Relaxed structures from a DFT study of cleavage through a sheet of Sn on Au sites in the (111) plane of Au (Fm-3m); 3.39 Sn per nm² or 1 per 4 primitive cells of the plane, neutral cell, cut between atomic planes 2.38 Å apart

They can include metastable forms, forms that only their symmetry keeps from distorting, and reference structures, such as a clean host or a free molecule. Many lattices were held, and may come from another functional. Learned potentials proposed many of the starting structures, and made any amorphous part.

A slab (27 Au and 1 Sn atoms), relaxed in r2SCAN with the first 4 atoms held:
28
Lattice="5.8337 0 0 2.9168 5.0521 0 0 0 26.8" pbc="T T F"
Au 1.459 0.842 13.395
Au 4.376 0.842 13.395
Au 2.917 3.368 13.395
Au 5.834 3.368 13.395
Au 1.459 0.848 6.25
Au 4.376 0.851 6.251
Au 2.92 3.372 6.251
Au 5.832 3.372 6.251
Au 2.917 1.689 8.656
Au 5.834 1.689 8.656
Au 4.376 4.215 8.656
Au 7.293 4.215 8.654
Au 2.917 0.003 11.025
Au 5.835 0.003 11.025
Au 4.376 2.529 11.023
Au 7.293 2.529 11.025
Au 2.92 1.682 15.767
Au 5.832 1.682 15.767
Au 4.376 4.205 15.767
Au 7.293 4.206 15.795
Au 0.009 0 18.17
Au 2.909 0 18.17
Au 1.459 2.507 18.175
Au 4.376 2.522 18.154
Au 4.376 0.845 20.634
Au 2.92 3.37 20.634
Au 5.831 3.37 20.634
Sn 1.459 0.846 20.806

A periodic cell of the crystal with a sheet of the guest (Au27Sn), relaxed in r2SCAN with its height free:
{"group": "R-3m", "cell": {"a": 5.834, "c": 50.493}, "sites": [["Au", "6c", 0, 0, 0.1431], ["Au", "6c", 0, 0, 0.2848], ["Au", "6c", 0, 0, 0.4294], ["Au", "9e", 0, 0.5, 0], ["Au", "18h", 0.0001, 0.5, 0.5708], ["Au", "18h", 0.0001, 0.5001, 0.8569], ["Au", "18h", 0.0015, 0.5008, 0.2847], ["Sn", "3a", 0, 0, 0]]}
